Relaxed crystal structures

In3GaO6 (R3), relaxed in r2SCAN:
{"group": "R3", "cell": {"a": 5.379, "c": 14.232}, "sites": [["Ga", "3a", 0, 0, 0.35], ["In", "3a", 0, 0, 0.1363], ["In", "3a", 0, 0, 0.6401], ["In", "3a", 0, 0, 0.8553], ["O", "9b", 0.2901, 0.0078, 0.252], ["O", "9b", 0.7056, 0.0297, 0.7468]]}

InGa3O6 (R3), relaxed in r2SCAN:
{"group": "R3", "cell": {"a": 5.118, "c": 13.685}, "sites": [["In", "3a", 0, 0, 0.358], ["Ga", "3a", 0, 0, 0.143], ["Ga", "3a", 0, 0, 0.6379], ["Ga", "3a", 0, 0, 0.8488], ["O", "9b", 0.3093, 0.9933, 0.2413], ["O", "9b", 0.6942, 0.9676, 0.7461]]}
